Relaxed point defects in K3Na2Hf4Au3O12 (C2/m)

Each is one defect in a periodic cell, named by the atoms that it adds and removes. Nearby atoms may have rearranged, and its site needn't be the most stable one. Unless it was free, the lattice is the bulk crystal's, which may come from another functional.

One O vacancy (Au9Hf12K9Na6O35, charge +2), loosely relaxed in r2SCAN:
71
Lattice="8.5739 4.9518 -0.0262 8.5739 -4.9518 -0.0262 -0.0265 0 -12.3416" pbc="T T T"
K 14.278 -1.535 -12.383
K 2.835 1.578 -12.268
O 7.719 -3.086 -10.463
O 4.883 -1.844 -10.432
O 7.364 0.003 -10.383
O 13.093 0.004 -10.374
O 10.609 1.897 -10.435
O 7.748 3.06 -10.41
O 1.628 0.013 -10.345
O 4.861 1.911 -10.313
O 10.698 -2.043 -9.999
Hf 9.314 -3.368 -9.354
Hf 6.604 -1.594 -9.296
Hf 6.688 1.647 -9.309
Hf 12.362 1.736 -9.33
Hf 9.515 3.276 -9.322
Hf 12.505 -1.515 -9.237
Na 3.793 0.036 -9.15
Na 15.223 0.033 -8.974
Na 9.53 -0.06 -8.901
O 11.312 3.147 -8.253
O 5.571 -3.046 -8.222
O 8.371 -1.922 -8.229
O 0.242 -0.021 -8.172
O 5.921 0.013 -8.222
O 11.716 0.116 -8.205
O 8.457 1.85 -8.218
O 5.674 3.112 -8.179
Au 11.574 -2.642 -6.439
Au 5.721 -3.121 -6.194
Au 8.651 -1.979 -6.23
Au 5.607 0.009 -6.205
Au 11.41 0.089 -6.206
Au 8.562 1.789 -6.191
Au 5.734 3.059 -6.169
Au 11.427 3.151 -6.219
Au 8.511 4.897 -6.187
O 5.836 -3.095 -4.183
O 11.561 -3.069 -4.163
O 8.736 -1.962 -4.218
O 5.397 -0.017 -4.19
O 11.141 -0.021 -4.207
O 16.835 -0.045 -4.212
O 8.679 1.845 -4.18
O 5.817 3.034 -4.161
O 11.546 3.042 -4.203
Na 1.894 -0.01 -3.46
Na 7.606 -0.049 -3.45
Na 13.325 -0.02 -3.378
Hf 7.611 -3.339 -3.094
Hf 4.745 -1.667 -3.084
Hf 10.493 -1.701 -3.083
Hf 4.709 1.626 -3.062
Hf 10.459 1.626 -3.092
Hf 7.594 3.258 -3.064
O 9.368 -3.082 -1.971
O 6.528 -1.899 -1.999
O 4.047 -0.03 -1.984
O 9.781 -0.019 -2.008
O 15.478 -0.021 -2.027
O 6.516 1.868 -1.956
O 12.236 1.866 -1.997
O 9.376 3.04 -1.99
O 12.243 -1.884 -1.938
K 2.834 -1.5 -0.068
K 8.49 -1.499 -0.132
K 5.726 0.02 -0.053
K 11.471 0.023 -0.075
K 14.285 1.513 -0.08
K 8.619 4.912 -0.097
K 8.585 1.511 -0.038

One Hf vacancy (Au9Hf11K9Na6O36, charge -4), loosely relaxed in r2SCAN:
71
Lattice="8.5739 4.9518 -0.0262 8.5739 -4.9518 -0.0262 -0.0265 0 -12.3416" pbc="T T T"
K 8.517 -4.909 -12.307
K 2.877 -1.498 -12.293
K 8.578 1.496 -12.291
K 14.24 -1.443 -12.18
K 11.284 -0.17 -12.102
K 3.031 1.54 -12.087
O 10.18 -1.988 -10.641
O 13.176 0.363 -10.605
O 5.169 1.578 -10.642
O 10.578 1.91 -10.474
O 7.77 3.073 -10.463
O 7.579 -3.149 -10.424
O 4.885 -1.719 -10.432
O 7.491 -0.083 -10.391
O 1.621 -0.023 -10.41
Hf 6.646 -1.65 -9.356
Hf 12.375 1.629 -9.356
Hf 9.513 -3.285 -9.338
Hf 6.626 1.656 -9.339
Hf 9.51 3.3 -9.278
Na 9.637 -0.137 -9.101
Na 15.033 -0.048 -9.139
Na 3.845 0.189 -9.095
O 8.57 1.764 -8.265
O 11.317 3.273 -8.286
O 8.637 4.88 -8.274
O 5.567 -3.042 -8.214
O 8.393 -1.889 -8.211
O 5.993 -0.015 -8.198
O 11.033 -3.3 -8.116
O 11.614 0.332 -8.113
O 5.851 2.977 -8.13
Au 17.042 -0.038 -6.279
Au 11.415 3.259 -6.257
Au 5.673 -3.155 -6.206
Au 11.339 -3.21 -6.174
Au 8.553 -1.793 -6.201
Au 5.72 0.014 -6.196
Au 11.414 0.109 -6.168
Au 8.631 1.75 -6.229
Au 5.788 3.115 -6.167
O 5.812 -3.108 -4.155
O 16.87 -0.014 -4.208
O 11.528 3.09 -4.181
O 11.575 -3.048 -4.12
O 8.719 -1.854 -4.146
O 5.437 0.036 -4.147
O 11.167 -0.012 -4.113
O 8.698 1.881 -4.145
O 5.821 3.095 -4.09
Na 1.895 0.019 -3.415
Na 7.616 0.004 -3.433
Na 13.326 0.001 -3.384
Hf 7.621 -3.303 -3.126
Hf 4.744 -1.637 -3.116
Hf 10.474 1.65 -3.061
Hf 7.612 3.303 -3.052
Hf 10.485 -1.652 -3.029
Hf 4.755 1.67 -3.013
O 6.548 -1.849 -2.061
O 9.377 -3.101 -1.999
O 4.071 -0.012 -1.977
O 9.769 0.007 -1.961
O 15.495 0.022 -2.027
O 12.252 1.908 -2.004
O 9.39 3.075 -1.954
O 12.243 -1.884 -1.922
O 6.544 1.894 -1.93
K 5.847 -0.069 -0.054
K 14.282 1.637 -0.081
K 8.467 -1.594 -0.041

One Au vacancy (Au8Hf12K9Na6O36, charge -1), loosely relaxed in r2SCAN:
71
Lattice="8.5739 4.9518 -0.0262 8.5739 -4.9518 -0.0262 -0.0265 0 -12.3416" pbc="T T T"
K 14.274 -1.523 -12.383
K 5.69 -0.02 -12.352
K 2.819 1.509 -12.344
O 7.711 -3.116 -10.46
O 4.867 -1.899 -10.431
O 10.599 -1.881 -10.422
O 1.633 -0.019 -10.377
O 7.346 0.001 -10.389
O 13.062 -0.006 -10.421
O 4.879 1.883 -10.415
O 10.591 1.873 -10.431
O 7.737 3.06 -10.428
Hf 9.47 -3.259 -9.267
Hf 6.707 -1.667 -9.264
Hf 12.363 -1.654 -9.317
Hf 6.65 1.642 -9.3
Hf 12.381 1.663 -9.342
Hf 9.516 3.314 -9.327
Na 3.78 -0.002 -9.026
Na 15.226 0.001 -9.03
Na 9.513 -0.019 -8.861
O 8.42 -1.89 -8.28
O 5.573 -3.081 -8.222
O 11.294 -3.084 -8.237
O 0.249 0 -8.19
O 5.939 0.001 -8.225
O 11.725 0.002 -8.217
O 8.421 1.885 -8.226
O 5.576 3.083 -8.224
O 11.289 3.077 -8.247
Au 8.56 -4.925 -6.198
Au 5.706 -3.155 -6.189
Au 11.419 -3.154 -6.205
Au 5.636 0.002 -6.209
Au 11.489 0.003 -6.187
Au 8.566 1.851 -6.2
Au 5.702 3.167 -6.185
Au 11.421 3.167 -6.211
O 5.832 -3.084 -4.157
O 11.552 -3.081 -4.172
O 5.401 0.001 -4.179
O 11.186 0.001 -4.17
O 16.876 0 -4.204
O 8.707 1.887 -4.172
O 11.55 3.081 -4.172
O 8.705 -1.89 -4.115
O 5.837 3.077 -4.149
Na 7.614 -0.016 -3.546
Na 1.9 -0.001 -3.365
Na 13.345 -0.002 -3.369
Hf 7.654 -3.259 -3.127
Hf 4.764 -1.655 -3.078
Hf 10.418 -1.667 -3.129
Hf 10.475 1.642 -3.094
Hf 4.745 1.662 -3.053
Hf 7.611 3.312 -3.068
O 6.527 -1.881 -1.971
O 12.26 -1.9 -1.964
O 4.063 -0.007 -1.976
O 9.778 0.001 -2.006
O 15.494 -0.019 -2.018
O 6.535 1.873 -1.965
O 12.245 1.882 -1.981
O 9.389 3.06 -1.967
O 9.414 -3.117 -1.936
K 14.306 1.509 -0.052
K 8.576 -4.947 -0.026
K 2.853 -1.523 -0.013
K 8.576 -1.527 -0.028
K 11.435 -0.022 -0.046
K 8.576 1.499 -0.027

One interstitial O atom (Au9Hf12K9Na6O37, charge -2), loosely relaxed in r2SCAN:
73
Lattice="8.5739 4.9518 -0.0262 8.5739 -4.9518 -0.0262 -0.0265 0 -12.3416" pbc="T T T"
K 8.498 -4.869 -12.313
K 8.827 -1.588 -12.336
K 2.908 -1.535 -12.302
K 14.316 -1.485 -12.3
K 11.367 0.004 -12.318
K 2.859 1.484 -12.297
K 8.527 1.483 -12.324
O 6.622 -1.721 -11.619
O 10.64 -1.94 -10.396
O 1.684 -0.036 -10.369
O 13.022 -0.009 -10.399
O 10.539 1.831 -10.43
O 4.906 1.927 -10.381
O 7.73 3.114 -10.405
O 7.552 0.199 -10.262
O 7.84 -3.405 -10.246
O 4.543 -1.781 -10.244
Hf 6.644 -1.684 -9.709
Hf 9.51 3.287 -9.353
Hf 12.38 -1.655 -9.287
Hf 12.358 1.65 -9.264
Hf 9.522 -3.325 -9.221
Hf 6.663 1.636 -9.222
Na 3.767 -0.075 -8.967
Na 9.466 0.044 -8.993
Na 15.305 -0.006 -9.021
O 5.618 -3.122 -8.335
O 8.435 -1.832 -8.316
O 5.926 -0.034 -8.29
O 11.374 -3.124 -8.195
O 11.626 -0.047 -8.194
O 8.419 1.947 -8.16
O 11.208 3.006 -8.182
O 5.576 3.146 -8.174
O 0.359 -0.054 -8.124
Au 5.722 -3.172 -6.309
Au 8.544 -1.761 -6.288
Au 5.689 -0.013 -6.272
Au 11.463 -3.179 -6.183
Au 11.387 -0.02 -6.19
Au 11.361 3.136 -6.182
Au 5.7 3.21 -6.158
Au 0.065 -0.02 -6.134
Au 8.528 1.804 -6.148
O 5.802 -3.106 -4.257
O 11.548 -3.072 -4.153
O 8.706 -1.859 -4.226
O 5.423 0.04 -4.22
O 11.148 0.015 -4.165
O 16.891 -0.021 -4.186
O 11.491 3.111 -4.16
O 8.657 1.851 -4.114
O 5.826 3.106 -4.127
Na 7.588 -0.024 -3.39
Na 13.315 0.019 -3.43
Na 1.889 0.023 -3.303
Hf 7.595 -3.277 -3.154
Hf 4.757 -1.631 -3.153
Hf 10.457 -1.648 -3.104
Hf 4.747 1.663 -3.074
Hf 10.452 1.661 -3.073
Hf 7.607 3.316 -3.052
O 6.526 -1.851 -2.165
O 9.386 -3.093 -2.048
O 12.225 -1.882 -1.963
O 4.047 0.002 -2.028
O 9.777 -0.001 -2.001
O 15.477 0.03 -2.049
O 6.508 1.92 -1.958
O 12.237 1.894 -2.036
O 9.375 3.073 -1.942
K 14.089 1.43 -0.215
K 5.686 0.268 -0.02

One interstitial K atom (Au9Hf12K10Na6O36, charge +1), relaxed in r2SCAN:
73
Lattice="8.5739 4.9518 -0.0262 8.5739 -4.9518 -0.0262 -0.0265 0 -12.3416" pbc="T T T"
K 5.671 0.002 -12.355
K 2.845 -1.528 -12.34
K 2.844 1.533 -12.341
O 7.712 -3.067 -10.455
O 10.601 -1.864 -10.457
O 1.687 0.001 -10.454
O 10.601 1.868 -10.457
O 7.712 3.07 -10.454
O 4.874 -1.885 -10.426
O 7.339 0.002 -10.393
O 13.076 0.001 -10.426
O 4.872 1.886 -10.426
Na 15.216 0.002 -9.477
Hf 9.495 -3.331 -9.357
Hf 12.35 -1.65 -9.356
Hf 12.349 1.653 -9.356
Hf 9.496 3.335 -9.357
Hf 6.643 -1.65 -9.323
Hf 6.642 1.653 -9.322
Na 3.786 0.002 -8.999
Na 9.492 0.001 -9.032
O 0.238 0.002 -8.353
O 11.268 -3.067 -8.257
O 11.27 3.071 -8.258
O 5.548 -3.059 -8.214
O 8.415 -1.899 -8.24
O 5.972 0.001 -8.209
O 11.676 0.002 -8.242
O 8.415 1.902 -8.239
O 5.547 3.062 -8.215
K 15.659 -0.005 -6.684
Au 11.407 -3.049 -6.234
Au 5.467 -2.792 -6.153
Au 8.529 -1.818 -6.212
Au 5.747 0 -6.179
Au 11.391 0.003 -6.229
Au 8.531 1.822 -6.211
Au 5.455 2.786 -6.153
Au 11.419 3.051 -6.236
Au 1.138 -0.01 -5.665
O 11.543 -3.05 -4.196
O 8.657 -1.874 -4.182
O 5.432 0.003 -4.158
O 11.121 0.003 -4.214
O 16.787 0.004 -4.184
O 8.658 1.88 -4.181
O 11.547 3.051 -4.198
O 5.797 -3.062 -4.143
O 5.797 3.067 -4.143
Na 13.291 0.003 -3.358
Na 7.595 0.004 -3.343
Hf 7.581 -3.295 -3.072
Hf 4.734 -1.645 -3.058
Hf 10.441 -1.646 -3.104
Hf 4.733 1.651 -3.059
Hf 10.442 1.651 -3.103
Hf 7.581 3.3 -3.071
Na 1.895 0.002 -3.039
O 9.366 -3.074 -1.991
O 6.505 -1.865 -1.959
O 12.212 -1.877 -1.998
O 4.017 0.003 -1.983
O 9.752 0.002 -2.027
O 15.431 0.002 -2.02
O 6.505 1.87 -1.959
O 12.211 1.883 -1.998
O 9.366 3.08 -1.99
K 8.57 -4.949 -0.06
K 14.25 -1.527 -0.079
K 14.251 1.53 -0.079
K 8.569 -1.51 -0.035
K 11.414 0.002 -0.05
K 8.569 1.514 -0.034

One interstitial Na atom (Au9Hf12K9Na7O36, charge +1), loosely relaxed in r2SCAN:
73
Lattice="8.5739 4.9518 -0.0262 8.5739 -4.9518 -0.0262 -0.0265 0 -12.3416" pbc="T T T"
K 2.844 -1.512 -12.277
K 8.539 -1.525 -12.325
K 0.011 0 -12.282
K 5.683 0.002 -12.299
K 2.842 1.515 -12.278
K 8.54 1.526 -12.325
K 14.318 -1.534 -12.244
K 11.349 0.001 -12.227
K 14.317 1.537 -12.245
O 7.744 -3.066 -10.359
O 10.6 -1.892 -10.366
O 7.36 0.002 -10.353
O 10.6 1.894 -10.367
O 7.745 3.067 -10.358
O 4.873 -1.87 -10.349
O 1.637 0.001 -10.301
O 13.083 0.002 -10.316
O 4.873 1.871 -10.349
Hf 6.661 -1.641 -9.257
Hf 6.661 1.643 -9.255
Hf 9.512 -3.303 -9.243
Hf 12.36 -1.66 -9.247
Hf 12.359 1.663 -9.246
Hf 9.514 3.304 -9.242
Na 9.481 0.001 -9.108
Na 3.798 0.001 -8.963
Na 15.224 0.001 -8.952
O 5.587 -3.058 -8.175
O 11.293 -3.089 -8.169
O 8.441 -1.853 -8.178
O 5.972 0.001 -8.156
O 11.579 0 -8.228
O 8.441 1.855 -8.176
O 5.587 3.061 -8.176
O 11.293 3.091 -8.168
O 0.246 0.001 -8.124
Au 10.999 0.002 -6.262
Au 5.848 -2.928 -6.167
Au 17.122 0.002 -6.163
Au 5.847 2.934 -6.168
Au 11.434 -3.148 -6.141
Au 8.574 -1.778 -6.146
Au 5.684 0.006 -6.137
Au 8.579 1.784 -6.144
Au 11.434 3.153 -6.141
Na 13.281 0.001 -4.989
O 5.819 -3.113 -4.099
O 11.564 -3.059 -4.11
O 8.692 -1.867 -4.104
O 5.436 0.001 -4.107
O 11.136 0.001 -4.149
O 16.856 0.001 -4.142
O 8.693 1.87 -4.102
O 5.82 3.114 -4.099
O 11.564 3.062 -4.109
Na 1.902 0.002 -3.354
Na 7.609 0.002 -3.369
Hf 7.623 -3.299 -3.021
Hf 10.467 -1.65 -3.025
Hf 4.755 -1.647 -3.007
Hf 4.755 1.65 -3.007
Hf 10.469 1.653 -3.023
Hf 7.624 3.302 -3.021
Na 13.341 0.003 -2.538
O 9.388 -3.069 -1.924
O 6.523 -1.896 -1.91
O 12.249 -1.874 -1.901
O 4.06 0.001 -1.933
O 9.795 0.001 -1.932
O 15.505 0.002 -1.932
O 6.522 1.9 -1.91
O 12.249 1.877 -1.899
O 9.388 3.072 -1.923

One interstitial Hf atom (Au9Hf13K9Na6O36, charge +4), loosely relaxed in r2SCAN:
73
Lattice="8.5739 4.9518 -0.0262 8.5739 -4.9518 -0.0262 -0.0265 0 -12.3416" pbc="T T T"
O 10.644 -1.852 -10.46
O 10.638 1.96 -10.46
O 7.626 -3.296 -10.38
O 4.921 -1.853 -10.412
O 1.666 0.053 -10.351
O 7.368 0.081 -10.369
O 13.392 0.056 -10.366
O 4.92 1.92 -10.316
O 7.619 3.393 -10.335
Hf 9.603 -3.234 -9.333
Hf 6.678 -1.563 -9.35
Hf 12.371 -1.629 -9.319
Hf 15.276 0.041 -9.329
Na 9.514 0.051 -9.253
Hf 12.37 1.749 -9.343
Hf 9.606 3.346 -9.334
Na 3.819 0.054 -9.238
Hf 6.64 1.654 -9.197
O 8.476 -1.808 -8.36
O 14.304 -1.495 -8.35
O 11.619 0.066 -8.4
O 8.576 -4.896 -8.332
O 5.761 -3.257 -8.343
O 11.349 -3.071 -8.283
O 5.886 -0.032 -8.258
O 8.52 1.899 -8.341
O 11.365 3.19 -8.291
Au 11.062 0.034 -6.392
Au 6.12 2.48 -6.352
Au 11.54 -3.105 -6.251
Au 5.925 -3.016 -6.288
Au 8.648 -1.791 -6.303
Au 17.047 0.002 -6.291
Au 8.772 1.839 -6.293
Au 11.516 3.162 -6.25
Au 5.594 -0.153 -6.238
Na 13.442 -0.309 -5.357
O 5.869 -3.138 -4.255
O 8.762 -1.898 -4.282
O 11.192 -0.018 -4.316
O 16.915 -0.031 -4.287
O 8.774 1.873 -4.273
O 11.622 3.041 -4.25
O 11.643 -3.069 -4.249
O 5.471 -0.033 -4.242
O 5.884 3.067 -4.188
Na 1.966 -0.018 -3.488
Na 7.675 -0.02 -3.502
Hf 7.682 -3.316 -3.171
Hf 10.528 -1.662 -3.163
Hf 4.809 -1.67 -3.125
Hf 4.828 1.64 -3.111
Hf 10.524 1.631 -3.147
Hf 7.664 3.27 -3.138
Na 13.387 -0.001 -2.892
O 9.442 -3.074 -2.071
O 6.592 -1.912 -2.067
O 9.866 -0.021 -2.054
O 15.564 -0.016 -2.076
O 12.308 -1.887 -2.037
O 4.13 -0.026 -2.042
O 6.603 1.845 -2.013
O 12.302 1.86 -2.036
O 9.445 3.032 -2.047
K 8.575 -1.543 -0.168
K 0.16 0.008 -0.172
K 14.326 1.567 -0.162
K 14.332 -1.585 -0.124
K 2.898 -1.503 -0.137
K 5.798 0.011 -0.112
K 11.509 0.014 -0.069
K 2.904 1.529 -0.108
K 8.587 1.57 -0.091

One interstitial Au atom (Au10Hf12K9Na6O36, charge +1), loosely relaxed in r2SCAN:
73
Lattice="8.5739 4.9518 -0.0262 8.5739 -4.9518 -0.0262 -0.0265 0 -12.3416" pbc="T T T"
K 11.46 0.006 -12.375
O 7.741 -3.062 -10.454
O 10.609 -1.896 -10.46
O 7.355 0.008 -10.456
O 10.611 1.906 -10.457
O 7.741 3.076 -10.453
O 4.857 -1.884 -10.44
O 1.635 0.006 -10.397
O 4.857 1.894 -10.442
O 13.098 0.005 -10.324
Hf 6.651 -1.636 -9.375
Hf 6.651 1.649 -9.372
Hf 9.505 -3.301 -9.341
Hf 12.34 -1.661 -9.319
Na 9.437 0.009 -9.306
Hf 12.342 1.669 -9.313
Hf 9.507 3.313 -9.34
Na 3.785 0.004 -9.105
Na 15.201 0.004 -9.043
O 11.279 -3.097 -8.25
O 8.436 -1.834 -8.278
O 5.946 0.006 -8.267
O 11.428 0.001 -8.342
O 8.435 1.851 -8.277
O 11.281 3.107 -8.25
O 5.599 -2.998 -8.242
O 0.239 0.006 -8.217
O 5.591 3.01 -8.241
Au 5.608 0.006 -6.251
Au 10.774 -0.01 -6.345
Au 13.282 0.019 -6.255
Au 11.437 -3.164 -6.223
Au 5.993 -2.793 -6.236
Au 8.585 -1.755 -6.25
Au -0.001 0.005 -6.192
Au 8.591 1.783 -6.248
Au 5.968 2.806 -6.234
Au 11.439 3.168 -6.224
O 10.97 0.003 -4.272
O 11.583 -3.05 -4.198
O 5.942 -2.944 -4.207
O 8.716 -1.883 -4.211
O 5.404 0.005 -4.218
O 16.874 0.005 -4.223
O 8.717 1.896 -4.21
O 5.936 2.958 -4.206
O 11.586 3.056 -4.199
Na 1.927 0.002 -3.49
Na 7.615 0.007 -3.526
Na 13.344 0.006 -3.353
Hf 7.645 -3.292 -3.081
Hf 4.774 -1.643 -3.075
Hf 10.482 -1.643 -3.102
Hf 4.773 1.653 -3.075
Hf 10.481 1.652 -3.102
Hf 7.644 3.302 -3.082
O 15.476 0.005 -2.059
O 9.407 -3.058 -2
O 6.539 -1.888 -1.957
O 12.282 -1.839 -2.031
O 4.077 0.004 -2.01
O 9.824 0.005 -1.986
O 12.284 1.847 -2.033
O 6.539 1.898 -1.959
O 9.408 3.068 -2
K 8.585 -1.512 -0.073
K 5.732 0.006 -0.065
K 8.585 1.524 -0.072
K 2.875 -1.519 -0.041
K 14.299 -1.504 -0.049
K 0.01 0.005 -0.026
K 2.873 1.527 -0.04
K 14.299 1.514 -0.046

O in place of one K atom (Au9Hf12K8Na6O37, charge -1), loosely relaxed in r2SCAN:
72
Lattice="8.5739 4.9518 -0.0262 8.5739 -4.9518 -0.0262 -0.0265 0 -12.3416" pbc="T T T"
K 8.583 -1.563 -12.327
K 14.462 -1.482 -12.271
K 5.634 -0.002 -12.266
K 14.468 1.473 -12.27
K 8.583 1.565 -12.328
O 4.881 -1.884 -10.382
O 10.581 -1.891 -10.417
O 13.079 -0.004 -10.391
O 4.881 1.875 -10.383
O 10.58 1.881 -10.417
O 7.717 -3.038 -10.334
O 1.616 -0.004 -10.324
O 7.341 -0.004 -10.34
O 7.715 3.032 -10.331
Hf 9.487 -3.319 -9.306
Hf 12.352 -1.664 -9.333
Hf 12.351 1.654 -9.331
Hf 9.489 3.31 -9.306
Hf 6.647 -1.65 -9.238
Hf 6.646 1.642 -9.239
Na 9.495 -0.002 -9.051
Na 3.768 -0.003 -8.984
Na 15.216 -0.006 -9.019
O 11.648 -0.005 -8.259
O 5.55 -3.099 -8.2
O 11.277 -3.08 -8.226
O 8.441 -1.854 -8.185
O 5.931 -0.005 -8.158
O 8.44 1.846 -8.184
O 5.549 3.09 -8.2
O 11.278 3.072 -8.227
O 0.228 -0.005 -8.144
Au 11.443 -3.175 -6.195
Au 5.749 -3.107 -6.173
Au 8.569 -1.785 -6.157
Au 11.373 -0.007 -6.25
Au 17.092 -0.005 -6.164
Au 8.57 1.773 -6.155
Au 5.746 3.098 -6.174
Au 11.442 3.164 -6.196
Au 5.7 -0.004 -6.129
O 11.611 -3.096 -4.164
O 11.159 -0.007 -4.228
O 5.914 2.983 -4.152
O 11.613 3.082 -4.166
O 5.916 -2.993 -4.15
O 8.691 -1.896 -4.124
O 5.478 -0.005 -4.102
O 16.862 -0.006 -4.115
O 8.691 1.88 -4.123
Na 13.387 -0.006 -3.852
Na 1.929 -0.008 -3.326
Na 7.652 -0.008 -3.346
Hf 10.522 -1.656 -3.095
Hf 10.525 1.643 -3.095
Hf 7.676 -3.298 -2.978
Hf 4.797 -1.663 -3.011
Hf 4.795 1.652 -3.011
Hf 7.676 3.282 -2.987
O 14.896 0.012 -2.217
O 9.474 -3.004 -1.986
O 12.255 -1.914 -1.962
O 9.831 -0.005 -2.003
O 12.258 1.9 -1.964
O 9.479 2.997 -1.994
O 6.572 -1.898 -1.892
O 4.081 -0.005 -1.943
O 6.569 1.895 -1.891
O 16.226 -0.02 -1.512
K 11.593 -0.008 -0.131
K 2.688 -1.479 -0.039
K 2.679 1.464 -0.04

O in place of one K atom (Au9Hf12K8Na6O37, charge -3), loosely relaxed in r2SCAN:
72
Lattice="8.5739 4.9518 -0.0262 8.5739 -4.9518 -0.0262 -0.0265 0 -12.3416" pbc="T T T"
K 2.951 1.491 -12.283
K 8.462 -4.185 -12.249
K 14.47 -1.407 -12.227
K 10.938 -0.308 -12.194
O 7.242 -1.988 -11.684
O 4.757 -1.885 -10.486
O 12.949 -0.082 -10.523
O 10.575 1.812 -10.502
O 1.714 -0.054 -10.382
O 4.949 1.88 -10.415
O 7.775 3.048 -10.398
O 10.659 -2.066 -10.33
O 7.53 0.159 -10.307
O 7.797 -3.631 -9.895
Hf 6.84 -1.799 -9.814
Hf 12.426 1.613 -9.41
Hf 9.548 3.252 -9.413
Hf 12.412 -1.713 -9.315
Hf 6.698 1.58 -9.245
Hf 9.591 -3.401 -9.131
Na 3.875 -0.142 -9.097
Na 9.533 0.026 -9.087
Na 15.377 -0.06 -8.622
O 5.588 -3.113 -8.363
O 8.55 -1.793 -8.339
O 5.978 -0.077 -8.292
O 11.708 -0.05 -8.261
O 11.321 2.96 -8.297
O 11.474 -3.207 -8.171
O 8.48 1.886 -8.194
O 5.586 3.078 -8.164
O 0.548 -0.176 -8.036
Au 5.704 -3.128 -6.342
Au 8.576 -1.725 -6.31
Au 5.712 0.012 -6.289
Au 11.43 0.008 -6.254
Au 11.408 3.156 -6.288
Au 11.513 -3.187 -6.161
Au 8.538 1.813 -6.179
Au 0.169 -0.035 -6.075
Au 5.695 3.197 -6.143
O 5.81 -3.051 -4.296
O 11.458 3.208 -4.254
O 8.686 -1.787 -4.248
O 5.426 0.137 -4.237
O 11.159 0.067 -4.233
O 16.88 0.054 -4.161
O 11.552 -3.009 -4.142
O 8.617 1.937 -4.147
O 5.823 3.174 -4.108
Na 7.587 0.048 -3.367
Na 13.307 0.086 -3.399
Hf 4.73 -1.564 -3.253
Na 1.879 0.099 -3.259
Hf 10.443 1.719 -3.155
Hf 7.594 -3.189 -3.133
Hf 10.441 -1.575 -3.097
Hf 4.742 1.735 -3.039
Hf 7.604 3.393 -3.014
O 6.457 -1.779 -2.207
O 9.393 -3.011 -2.095
O 9.761 0.094 -2.094
O 12.225 1.975 -2.143
O 12.216 -1.811 -1.968
O 4.051 0.045 -2.041
O 15.478 0.112 -2.031
O 9.383 3.119 -1.985
O 6.507 1.964 -1.936
K 14.003 1.543 -0.266
K 2.766 -1.528 -0.079
K 5.898 -0.086 -0.113
K 8.518 1.392 -0.049

O in place of one K atom (Au9Hf12K8Na6O37, charge -2, atomic moments summing to 0.9 μB), loosely relaxed in r2SCAN:
72
Lattice="8.5739 4.9518 -0.0262 8.5739 -4.9518 -0.0262 -0.0265 0 -12.3416" pbc="T T T"
K 8.58 -1.558 -12.334
K 14.504 -1.449 -12.293
K 5.632 -0.007 -12.276
K 14.503 1.438 -12.293
K 8.578 1.54 -12.334
O 4.889 -1.889 -10.386
O 10.577 -1.893 -10.415
O 13.08 -0.005 -10.399
O 4.888 1.877 -10.388
O 10.578 1.883 -10.418
O 7.719 -3.04 -10.324
O 1.631 -0.005 -10.308
O 7.342 -0.006 -10.328
O 7.72 3.026 -10.324
Hf 9.488 -3.322 -9.299
Hf 12.354 -1.666 -9.347
Hf 12.353 1.654 -9.346
Hf 9.49 3.311 -9.301
Hf 6.647 -1.656 -9.233
Hf 6.646 1.644 -9.233
Na 3.767 -0.006 -9.001
Na 9.491 -0.005 -9.043
Na 15.216 -0.004 -8.983
O 11.647 -0.007 -8.275
O 5.544 -3.099 -8.197
O 11.285 -3.081 -8.234
O 8.44 -1.857 -8.175
O 5.92 -0.006 -8.162
O 8.44 1.847 -8.176
O 5.545 3.089 -8.199
O 11.285 3.068 -8.233
O 0.226 -0.006 -8.141
Au 11.342 -0.004 -6.269
Au 11.452 -3.173 -6.199
Au 5.762 -3.087 -6.165
Au 17.113 -0.006 -6.154
Au 5.762 3.08 -6.166
Au 11.448 3.167 -6.198
Au 8.565 -1.813 -6.133
Au 5.676 -0.005 -6.127
Au 8.567 1.805 -6.133
O 11.125 -0.003 -4.256
O 11.612 -3.095 -4.175
O 5.925 -2.969 -4.15
O 5.926 2.959 -4.152
O 11.61 3.089 -4.173
O 8.676 -1.94 -4.113
O 5.456 -0.005 -4.102
O 16.903 -0.005 -4.121
O 8.677 1.934 -4.114
Na 13.368 -0.005 -3.971
Na 7.649 -0.002 -3.398
Na 1.934 -0.002 -3.321
Hf 10.491 -1.663 -3.114
Hf 10.49 1.655 -3.113
Hf 4.801 -1.675 -2.997
Hf 4.801 1.667 -2.997
Hf 7.637 -3.406 -2.863
Hf 7.637 3.396 -2.863
O 14.792 -0.008 -2.37
O 9.477 -2.952 -1.965
O 12.23 -1.939 -1.96
O 9.832 -0.005 -2.013
O 12.228 1.932 -1.96
O 9.472 2.939 -1.962
O 6.548 -1.897 -1.858
O 4.075 -0.004 -1.939
O 6.548 1.886 -1.859
O 16.548 0 -1.407
K 11.648 -0.003 -0.202
K 2.639 -1.464 -0.066
K 2.645 1.458 -0.064
